Relaxed structures from a DFT study of these cases:
- tricarbonyl(2,3-dimethylbutadiene)ruthenium adsorbed on a full inhibitor layer of butanal (bound by butanal → C4H7O* + ½ H2; 5.6 per nm²) on bare TiN(100)
- the reaction Ru(dmbd)(CO)3 → Ru(dmbd)(CO)2* + CO* (Ru(dmbd)(CO)3 = tricarbonyl(2,3-dimethylbutadiene)ruthenium) at a full inhibitor layer of butanal (bound by butanal → C4H7O* + ½ H2; 5.6 per nm²) on bare TiN(100)
- the reaction [C4H7O]* + Ru(dmbd)(CO)3 → [C4H7O]Ru(dmbd)(CO)2* + CO (Ru(dmbd)(CO)3 = tricarbonyl(2,3-dimethylbutadiene)ruthenium) at a full inhibitor layer of butanal (bound by butanal → C4H7O* + ½ H2; 5.6 per nm²) on bare TiN(100)
- the reaction Ru(dmbd)(CO)3 → Ru(CO)3* + dmbd* (Ru(dmbd)(CO)3 = tricarbonyl(2,3-dimethylbutadiene)ruthenium) at a full inhibitor layer of butanal (bound by butanal → C4H7O* + ½ H2; 5.6 per nm²) on bare TiN(100)
- tricarbonyl(2,3-dimethylbutadiene)ruthenium adsorbed on a full inhibitor layer of butanal (bound by butanal → C4H7O* + ½ H2; 5.6 per nm²), less one molecule per cell, on bare TiN(100)
- the reaction Ru(dmbd)(CO)3 → Ru(dmbd)(CO)2* + CO* (Ru(dmbd)(CO)3 = tricarbonyl(2,3-dimethylbutadiene)ruthenium) at a full inhibitor layer of butanal (bound by butanal → C4H7O* + ½ H2; 5.6 per nm²), less one molecule per cell, on bare TiN(100)
- the reaction [C4H7O]* + Ru(dmbd)(CO)3 → [C4H7O]Ru(dmbd)(CO)2* + CO (Ru(dmbd)(CO)3 = tricarbonyl(2,3-dimethylbutadiene)ruthenium) at a full inhibitor layer of butanal (bound by butanal → C4H7O* + ½ H2; 5.6 per nm²), less one molecule per cell, on bare TiN(100)
- the reaction Ru(dmbd)(CO)3 → Ru(CO)3* + dmbd* (Ru(dmbd)(CO)3 = tricarbonyl(2,3-dimethylbutadiene)ruthenium) at a full inhibitor layer of butanal (bound by butanal → C4H7O* + ½ H2; 5.6 per nm²), less one molecule per cell, on bare TiN(100)

They can include metastable forms and reference structures, such as a clean host or a free molecule. Learned potentials proposed many of the starting structures, and made any amorphous part.

A slab (C36H63N80O9Ti80), relaxed in r2SCAN+rVV10 with the first 80 atoms held:
268
Lattice="13.3585 0 0 0 13.3585 0 0 0 27.5" pbc="T T F"
N 0 0 6
N 6.679 0 6
Ti 4.676 0.668 6
Ti 11.355 0.668 6
N 2.672 1.336 6
N 9.351 1.336 6
Ti 0.668 2.004 6
Ti 7.347 2.004 6
N 5.343 2.672 6
N 12.023 2.672 6
Ti 3.34 3.34 6
Ti 10.019 3.34 6
N 1.336 4.008 6
N 8.015 4.008 6
Ti 6.011 4.676 6
Ti 12.691 4.676 6
N 4.008 5.343 6
N 10.687 5.343 6
Ti 2.004 6.011 6
Ti 8.683 6.011 6
N 0 6.679 6
N 6.679 6.679 6
Ti 4.676 7.347 6
Ti 11.355 7.347 6
N 2.672 8.015 6
N 9.351 8.015 6
Ti 0.668 8.683 6
Ti 7.347 8.683 6
N 5.343 9.351 6
N 12.023 9.351 6
Ti 3.34 10.019 6
Ti 10.019 10.019 6
N 1.336 10.687 6
N 8.015 10.687 6
Ti 6.011 11.355 6
Ti 12.691 11.355 6
N 4.008 12.023 6
N 10.687 12.023 6
Ti 2.004 12.691 6
Ti 8.683 12.691 6
Ti 0 0 8.112
Ti 6.679 0 8.112
N 4.676 0.668 8.112
N 11.355 0.668 8.112
Ti 2.672 1.336 8.112
Ti 9.351 1.336 8.112
N 0.668 2.004 8.112
N 7.347 2.004 8.112
Ti 5.343 2.672 8.112
Ti 12.023 2.672 8.112
N 3.34 3.34 8.112
N 10.019 3.34 8.112
Ti 1.336 4.008 8.112
Ti 8.015 4.008 8.112
N 6.011 4.676 8.112
N 12.691 4.676 8.112
Ti 4.008 5.343 8.112
Ti 10.687 5.343 8.112
N 2.004 6.011 8.112
N 8.683 6.011 8.112
Ti 0 6.679 8.112
Ti 6.679 6.679 8.112
N 4.676 7.347 8.112
N 11.355 7.347 8.112
Ti 2.672 8.015 8.112
Ti 9.351 8.015 8.112
N 0.668 8.683 8.112
N 7.347 8.683 8.112
Ti 5.343 9.351 8.112
Ti 12.023 9.351 8.112
N 3.34 10.019 8.112
N 10.019 10.019 8.112
Ti 1.336 10.687 8.112
Ti 8.015 10.687 8.112
N 6.011 11.355 8.112
N 12.691 11.355 8.112
Ti 4.008 12.023 8.112
Ti 10.687 12.023 8.112
N 2.004 12.691 8.112
N 8.683 12.691 8.112
Ti 4.662 0.636 10.203
Ti 11.368 0.664 10.239
N 2.674 1.34 10.232
Ti 0.67 1.991 10.229
Ti 7.375 2.018 10.202
N 5.344 2.667 10.228
N 12.024 2.673 10.239
Ti 3.331 3.368 10.21
Ti 10.01 3.358 10.219
N 1.329 4.01 10.249
Ti 6.021 4.691 10.227
Ti 12.683 4.684 10.225
Ti 2.028 6.013 10.226
Ti 8.701 5.998 10.234
N -0.001 6.684 10.24
Ti 4.671 7.339 10.236
Ti 11.332 7.362 10.23
Ti 0.646 8.69 10.227
Ti 7.352 8.694 10.238
Ti 3.369 10.026 10.216
Ti 10.028 10.008 10.238
N 1.336 10.684 10.233
Ti 6.011 11.328 10.211
Ti 12.673 11.357 10.23
N 10.684 12.021 10.244
Ti 1.991 12.69 10.213
Ti 8.688 12.665 10.226
N 6.682 13.354 10.228
N 9.361 1.331 10.253
N 8.014 4.01 10.264
N 4.017 5.346 10.264
N 10.693 5.348 10.268
N 6.688 6.684 10.271
N 2.668 8.024 10.253
N 9.343 8.013 10.275
N 5.347 9.338 10.273
N 12.019 9.353 10.271
N 8.018 10.683 10.27
N 4.008 12.021 10.255
N 0 13.357 10.266
Ti 6.676 0 12.196
Ti 2.672 1.332 12.22
Ti 5.35 2.667 12.202
Ti 12.045 2.667 12.224
Ti 13.353 6.69 12.217
Ti 1.324 10.692 12.211
N 4.686 0.687 12.305
Ti 9.339 1.339 12.305
N 7.328 1.973 12.279
N 3.346 3.305 12.282
N 10.046 3.331 12.291
Ti 1.352 4.025 12.308
N 12.708 4.679 12.331
N 1.995 6.034 12.306
N 8.683 5.978 12.279
Ti 6.67 6.664 12.325
N 4.673 7.316 12.326
N 11.364 7.355 12.326
Ti 2.673 8.016 12.319
N 0.67 8.692 12.342
N 7.323 8.69 12.292
N 3.325 10.049 12.27
N 10.018 10.029 12.323
N 6.003 11.363 12.298
N 12.693 11.353 12.314
Ti 10.684 12.043 12.259
N 2.007 12.69 12.294
N 8.676 12.704 12.321
N 11.362 0.683 12.352
N 0.679 2.012 12.365
Ti 8.009 3.986 12.437
N 6.019 4.659 12.36
Ti 4.019 5.326 12.436
Ti 0.015 0 12.527
Ti 10.696 5.322 12.546
Ti 9.368 8.016 12.457
Ti 5.342 9.348 12.453
Ti 7.995 10.69 12.536
Ti 4.01 12.034 12.484
Ti 12.033 9.362 12.614
O 8.146 3.61 14.341
O 3.728 5.043 14.337
O 9.062 7.939 14.312
O 4.983 9.25 14.35
O 3.984 12.261 14.343
O 10.711 5.349 14.368
O 12.014 9.392 14.435
O 7.842 10.767 14.368
O 0.104 13.27 14.392
H 11.022 12.888 14.455
H 7.598 5.725 14.622
H 7.801 0.976 14.746
H 3.281 7.148 14.694
C 8.987 2.724 14.823
C 2.744 4.295 14.787
H 1.215 5.728 14.763
C 3.765 9.215 14.823
H 9.513 11.98 14.845
C 1.448 4.681 14.937
C 2.903 8.156 14.854
C 8.789 1.381 14.961
C 7.18 6.65 15.011
C 7.936 7.774 14.977
H 3.019 3.272 15.071
H 0.801 7.744 15.136
C 3.484 13.207 15.144
H 2.398 13.333 15.087
H 9.948 3.136 15.157
H 3.401 10.18 15.2
H 6.082 11.457 15.166
C 10.29 12.636 15.233
H 12.466 1.428 15.338
H 12.836 3.903 15.261
H 5.075 6.451 15.354
C 7.099 11.146 15.411
C 13.111 0.558 15.493
H 7.607 8.652 15.538
C 10.887 5.835 15.593
C 1.613 8.307 15.613
H 1.28 9.35 15.572
C 0.465 3.89 15.74
H 11.767 6.473 15.716
H 10.564 8.716 15.699
C 11.474 9.311 15.654
C 9.7 0.554 15.826
H 0.786 2.847 15.785
C 5.996 6.547 15.926
H 5.292 0.406 16.045
C 4.217 0.58 15.998
H 10.846 12.079 15.987
H 10.508 1.196 16.192
H 6.204 4.42 16.274
H 9.174 4.991 16.432
H 5.903 7.475 16.501
C 10.058 5.595 16.615
C 0.119 0.217 16.736
H 9.126 0.261 16.713
H 2.566 1.696 16.735
C 11.968 9.916 16.74
H 12.864 10.527 16.651
C 7.54 11.109 16.676
H 4.121 2.504 16.927
C 6.094 5.339 16.856
H 8.56 10.776 16.862
H 0.753 12.702 16.875
C 3.619 1.53 16.984
H 0.084 5.515 17.135
H 2.149 6.843 17.121
C 1.765 7.864 17.066
C 0.34 4.454 17.157
H 5.195 5.246 17.471
H 6.957 5.416 17.523
H 5.68 11.712 17.512
H 12.436 1.832 17.63
H 0.811 7.905 17.595
H 2.477 8.511 17.584
H 12.921 3.94 17.722
H 1.288 4.351 17.692
C 13.025 0.965 17.945
C 6.695 11.477 17.85
C 10.243 6.163 17.98
H 11.188 6.715 18.023
H 10.409 9.207 17.995
H 7.25 0.209 18.067
C 11.28 9.866 18.065
H 9.449 6.896 18.178
H 10.889 10.864 18.305
C 3.719 1.012 18.422
H 11.271 13.138 18.403
H 3.171 0.073 18.529
H 0.532 1.364 18.491
H 6.606 10.609 18.516
H 4.758 0.825 18.699
C 7.261 12.648 18.656
C 12.19 0.107 18.896
H 10.995 4.364 18.941
H 8.297 12.454 18.949
H 9.247 4.559 19.048
H 3.307 1.735 19.129
C 10.197 5.097 19.076
H 12.495 8.381 19.089
C 12.183 9.419 19.214
H 12.739 12.572 19.203
H 13.088 10.03 19.259
H 6.684 12.82 19.566
H 11.916 0.661 19.796
H 10.305 5.54 20.067
H 11.671 9.505 20.175
